Relaxed structures from a DFT study of a free-standing 0.42 nm diameter [111] nanowire of Mo3Al (Pm-3n); 8 atoms per repeat

They can include metastable forms, forms that only their symmetry keeps from distorting, and reference structures, such as a clean host or a free molecule. Many lattices were held, and may come from another functional.

A wire (2 Al and 6 Mo atoms), relaxed in PBEsol:
8
Lattice="8.5738 0 0 0 14.6 0 0 -7.3 12.644" pbc="T F F"
Al 3.948 4.684 4.842
Mo 2.431 2.656 5.708
Mo 5.339 2.598 6.033
Al 8.155 2.812 6.209
Mo 1.455 4.684 6.189
Mo 6.138 4.586 6.257
Mo 3.908 3.928 7.402
Mo 1.582 3.252 7.936

A wire (2 Al and 6 Mo atoms), relaxed in PBEsol:
8
Lattice="8.5738 0 0 0 14.6 0 0 -7.3 12.644" pbc="T F F"
Al 3.402 4.249 4.695
Mo 5.46 2.676 5.544
Mo 6.008 4.6 6.006
Al 8.264 2.942 6.193
Mo 2.818 2.309 6.378
Mo 1.62 4.937 6.447
Mo 3.86 4.114 7.316
Mo 1.434 3.372 7.998

A wire (2 Al and 6 Mo atoms), relaxed in r2SCAN:
8
Lattice="8.5738 0 0 0 14.6 0 0 -7.3 12.644" pbc="T F F"
Al 3.949 4.656 4.82
Mo 2.431 2.648 5.742
Mo 5.373 2.601 6.026
Al 8.169 2.841 6.154
Mo 6.13 4.613 6.229
Mo 1.475 4.696 6.232
Mo 3.918 3.905 7.408
Mo 1.514 3.24 7.965

A wire (2 Al and 6 Mo atoms), relaxed in r2SCAN:
8
Lattice="8.5738 0 0 0 14.6 0 0 -7.3 12.644" pbc="T F F"
Al 3.919 4.699 4.858
Mo 2.388 2.656 5.717
Mo 5.352 2.62 5.974
Al 8.161 2.782 6.236
Mo 6.159 4.598 6.202
Mo 1.443 4.683 6.197
Mo 3.926 3.932 7.415
Mo 1.609 3.23 7.977
